Relaxed structures: Fm-3m CsF(100) on Amm2 BaTiO3(100)

1 cell of CsF(100) on 1 of BaTiO3(100), with [01-1] along [011]; the film is strained by −4.5% and −4.7% in the plane and +2.3% along its normal. The learned potential PET-MAD placed the film on the substrate, for up to three pairs of terminations. DFT then relaxed up to 6 Å on each side of the interface, with the rest of the substrate held and the rest of the film rigid, and the same atoms of each slab alone.

The interface (5 Ba, 7 Cs, 7 F, 15 O and 5 Ti atoms), relaxed in r2SCAN+rVV10:
39
Lattice="4.0134 0 0 0.0106 4.0134 0 0 0 51.84" pbc="T T F"
O 2.067 2.065 6.656
Ba 0.015 4.011 6.703
Ti 1.984 1.973 8.548
O 2.048 0.068 8.562
O 0.071 2.046 8.562
Ba 0.006 0.003 10.599
O 2.067 2.062 10.591
O 2.055 0.081 12.56
Ti 1.97 1.965 12.56
O 0.087 2.055 12.56
Ba 0.005 0.005 14.546
O 2.067 2.062 14.546
O 2.055 0.081 16.532
Ti 1.97 1.965 16.532
O 0.087 2.055 16.532
Ba 0.005 0.005 18.518
O 2.067 2.062 18.518
O 2.057 0.092 20.501
Ti 1.959 1.954 20.495
O 0.098 2.057 20.501
Ba 0.003 0.003 22.524
O 2.074 2.068 22.488
Ti 1.948 1.943 24.416
O 2.073 0.116 24.468
O 0.122 2.072 24.468
F 2.08 2.075 26.457
Cs 0.044 0.044 26.785
Cs 2.056 2.061 29.773
F 0.045 0.054 29.899
Cs 0.039 0.041 32.86
F 2.051 2.048 32.86
F 0.039 0.041 35.904
Cs 2.051 2.048 35.904
Cs 0.039 0.041 38.948
F 2.051 2.048 38.948
Cs 2.055 2.055 42.004
F 0.046 0.054 42.132
F 2.049 2.053 44.956
Cs 0.038 0.046 45.134

The strained slab of Fm-3m CsF(100) alone (7 Cs and 7 F atoms), relaxed in r2SCAN+rVV10:
14
Lattice="4.0134 0 0 0.0106 4.0134 0 0 0 32" pbc="T T F"
Cs 0.021 0.042 6.758
F 2.037 2.045 6.952
F 0.034 0.049 9.785
Cs 2.049 2.053 9.905
Cs 0.031 0.024 12.968
F 2.043 2.03 12.968
F 0.031 0.024 16.012
Cs 2.043 2.03 16.012
Cs 0.031 0.024 19.056
F 2.043 2.03 19.056
Cs 2.047 2.038 22.112
F 0.038 0.036 22.24
F 2.041 2.035 25.063
Cs 0.03 0.028 25.242

The interface (5 Ba, 7 Cs, 7 F, 15 O and 5 Ti atoms), relaxed in r2SCAN+rVV10:
39
Lattice="4.0134 0 0 0.0106 4.0134 0 0 0 53.76" pbc="T T F"
O 2.101 0.146 7.257
O 0.157 2.097 7.255
Ti 1.956 1.95 7.376
Ba 0.008 0.006 9.173
O 2.075 2.068 9.255
O 2.066 0.1 11.242
O 0.108 2.064 11.242
Ti 1.951 1.947 11.258
Ba 0.005 0.005 13.223
O 2.067 2.062 13.223
O 2.055 0.081 15.209
Ti 1.97 1.965 15.209
O 0.087 2.055 15.209
Ba 0.005 0.005 17.194
O 2.067 2.062 17.194
O 2.055 0.081 19.18
Ti 1.97 1.965 19.18
O 0.087 2.055 19.18
Ba 0.006 0.006 21.145
O 2.066 2.061 21.158
O 2.046 0.07 23.174
O 0.075 2.047 23.173
Ti 1.979 1.975 23.187
Ba 0.004 0.005 25.05
O 2.065 2.061 25.104
F 4.008 0.001 27.848
Cs 2.006 2.006 28.068
Cs 3.981 0.021 31.098
F 1.98 2.031 31.185
Cs 1.964 1.992 34.189
F 3.975 3.999 34.189
F 1.964 1.992 37.233
Cs 3.975 3.999 37.233
Cs 1.964 1.992 40.277
F 3.975 3.999 40.277
Cs 3.979 4.006 43.333
F 1.97 2.005 43.461
F 3.973 4.004 46.284
Cs 1.962 1.997 46.463
